Relaxed crystal structures

RbFeO2 (Cc), relaxed in r2SCAN+U:
{"group": "Cc", "cell": {"a": 9.949, "b": 5.775, "c": 11.45, "beta": 124.41}, "sites": [["Rb", "4a", 0.625, 1.0248, 0.8254], ["Rb", "4a", 0.3758, 0.976, 0.4484], ["Fe", "4a", 0.1221, 0.0033, 0.0743], ["Fe", "4a", 0.8721, 0.0109, 0.1972], ["O", "4a", 0.0487, -0.071, 0.1887], ["O", "4a", 0.9442, 0.0264, 0.3867], ["O", "4a", 0.7917, 0.3029, 0.1153], ["O", "4a", 0.697, 0.807, 0.1009]]}

CsFeO2 (Cc), relaxed in r2SCAN+U:
{"group": "Cc", "cell": {"a": 10.268, "b": 5.942, "c": 11.844, "beta": 124.84}, "sites": [["Cs", "4a", 0.624, 0.0155, 0.825], ["Cs", "4a", 0.3743, 0.9845, 0.4496], ["Fe", "4a", 0.122, 0.0012, 0.0743], ["Fe", "4a", 0.8723, 0.0053, 0.1984], ["O", "4a", 0.0327, 0.9477, 0.1724], ["O", "4a", 0.9605, 0.0141, 0.3866], ["O", "4a", 0.7772, 0.2838, 0.1207], ["O", "4a", 0.7143, 0.786, 0.1144]]}

CsFeO2 (Cc), relaxed in HSE06:
{"group": "Cc", "cell": {"a": 10.26, "b": 5.947, "c": 11.856, "beta": 124.9}, "sites": [["Cs", "4a", 0.624, 0.0149, 0.825], ["Cs", "4a", 0.374, 0.985, 0.45], ["Fe", "4a", 0.122, 0.0009, 0.0745], ["Fe", "4a", 0.8722, 0.0047, 0.1986], ["O", "4a", 0.0303, 0.9498, 0.1701], ["O", "4a", 0.9632, 0.0127, 0.3867], ["O", "4a", 0.7754, 0.2814, 0.1218], ["O", "4a", 0.7167, 0.7831, 0.1167]]}

RbFeO2 (R-3c), relaxed in r2SCAN+U:
{"group": "R-3c", "cell": {"a": 5.693, "c": 29.179}, "sites": [["Rb", "12c", 0, 0, 0.1862], ["Fe", "12c", 0, 0, 0.0636], ["O", "6b", 0, 0, 0], ["O", "18e", 0.3819, 0, 0.25]]}

RbFeO2 (P21/c), relaxed in r2SCAN+U:
{"group": "P2_1/c", "cell": {"a": 9.997, "b": 5.719, "c": 11.586, "beta": 125.06}, "sites": [["Rb", "4e", 0.6312, 0.7301, 0.0784], ["Rb", "4e", 0.881, 0.7517, 0.955], ["Fe", "4e", 0.8724, 0.2194, 0.1935], ["Fe", "4e", 0.6213, 0.2381, 0.8174], ["O", "4e", 0.5663, 0.5559, 0.7977], ["O", "4e", 0.0243, 0.4382, 0.2162], ["O", "4e", 0.7753, 0.167, 0.7803], ["O", "4e", 0.7106, 0.1565, 0.0047]]}

KFeO2 (Cc), relaxed in r2SCAN+U:
{"group": "Cc", "cell": {"a": 9.713, "b": 5.645, "c": 11.167, "beta": 124.38}, "sites": [["K", "4a", 0.626, 0.0202, 0.8257], ["K", "4a", 0.3769, 0.9692, 0.4499], ["Fe", "4a", 0.1233, 0.0137, 0.0764], ["Fe", "4a", 0.8731, 0.0222, 0.1988], ["O", "4a", 0.0619, 0.9331, 0.2032], ["O", "4a", 0.934, 0.0343, 0.3896], ["O", "4a", 0.8052, 0.3264, 0.1192], ["O", "4a", 0.6857, 0.83, 0.0888]]}
